Relaxed structures: Fm-3m ScSb(100) on Pa-3 PtP2(100)

2 cells of ScSb(100) on 1 of PtP2(100), with [010] along [010]; the film is strained by −2.7% and −2.7% in the plane and +1.1% along its normal. The learned potential PET-MAD placed the film on the substrate, for up to three pairs of terminations. DFT then relaxed up to 6 Å on each side of the interface, with the rest of the substrate held and the rest of the film rigid, and the same atoms of each slab alone.

The interface (32 P, 16 Pt, 8 Sb and 8 Sc atoms), relaxed in r2SCAN+rVV10:
64
Lattice="5.7128 0 0 0 5.7128 0 0 0 46.08" pbc="T T F"
P 5.02 0.727 6.787
P 3.548 3.588 6.792
Pt 2.9 0.003 7.47
Pt 5.668 2.86 7.467
P 2.221 2.241 7.89
P 0.633 5.098 7.892
P 5.078 2.217 9.613
P 3.492 5.073 9.615
Pt 2.852 2.851 10.225
Pt 0.004 5.709 10.226
P 2.219 0.636 10.833
P 0.638 3.492 10.832
P 5.085 0.628 12.437
P 3.484 3.484 12.437
Pt 2.856 0 13.065
Pt 0 2.856 13.065
P 2.228 2.228 13.693
P 0.628 5.085 13.693
P 5.085 2.228 15.294
P 3.484 5.085 15.294
Pt 0 0 15.922
Pt 2.856 2.856 15.922
P 2.228 0.628 16.55
P 0.628 3.484 16.55
P 5.085 0.628 18.15
P 3.484 3.484 18.15
Pt 2.856 0 18.778
Pt 0 2.856 18.778
P 2.228 2.228 19.406
P 0.628 5.085 19.406
P 5.085 2.228 21.007
P 3.484 5.085 21.007
Pt 0 0 21.635
Pt 2.856 2.856 21.635
P 2.228 0.628 22.263
P 0.628 3.484 22.263
P 5.08 0.634 23.865
P 3.488 3.49 23.865
Pt 5.71 2.856 24.492
Pt 2.859 5.712 24.492
P 2.225 2.223 25.111
P 0.631 5.08 25.111
P 5.063 2.235 26.736
P 3.507 5.092 26.736
Pt 0.034 0.004 27.294
Pt 2.823 2.86 27.293
P 2.226 0.667 27.91
P 0.631 3.523 27.91
Sb 5.646 0.879 30.057
Sb 2.925 3.735 30.057
Sc 2.822 0.885 30.403
Sc 0.037 3.742 30.403
Sc 0.005 0.727 33.131
Sc 2.854 3.583 33.131
Sb 2.854 0.723 33.284
Sb 0.005 3.58 33.284
Sb 0.001 0.706 36.115
Sb 2.858 3.563 36.115
Sc 2.858 0.705 36.219
Sc 0.002 3.562 36.219
Sc 0 0.711 38.962
Sc 2.857 3.567 38.962
Sb 2.858 0.709 39.321
Sb 0.002 3.566 39.321

The strained slab of Fm-3m ScSb(100) alone (8 Sb and 8 Sc atoms), relaxed in r2SCAN+rVV10:
16
Lattice="5.7128 0 0 0 5.7128 0 0 0 22.4" pbc="T T F"
Sb 0.004 0.776 6.615
Sb 2.86 3.632 6.615
Sc 2.86 0.776 6.921
Sc 0.004 3.632 6.921
Sc 0.003 0.772 9.647
Sc 2.86 3.629 9.647
Sb 2.86 0.772 9.789
Sb 0.003 3.629 9.789
Sb 0.003 0.767 12.632
Sb 2.859 3.623 12.632
Sc 2.86 0.766 12.736
Sc 0.003 3.622 12.736
Sc 0.002 0.771 15.479
Sc 2.858 3.628 15.479
Sb 2.86 0.77 15.837
Sb 0.003 3.626 15.837
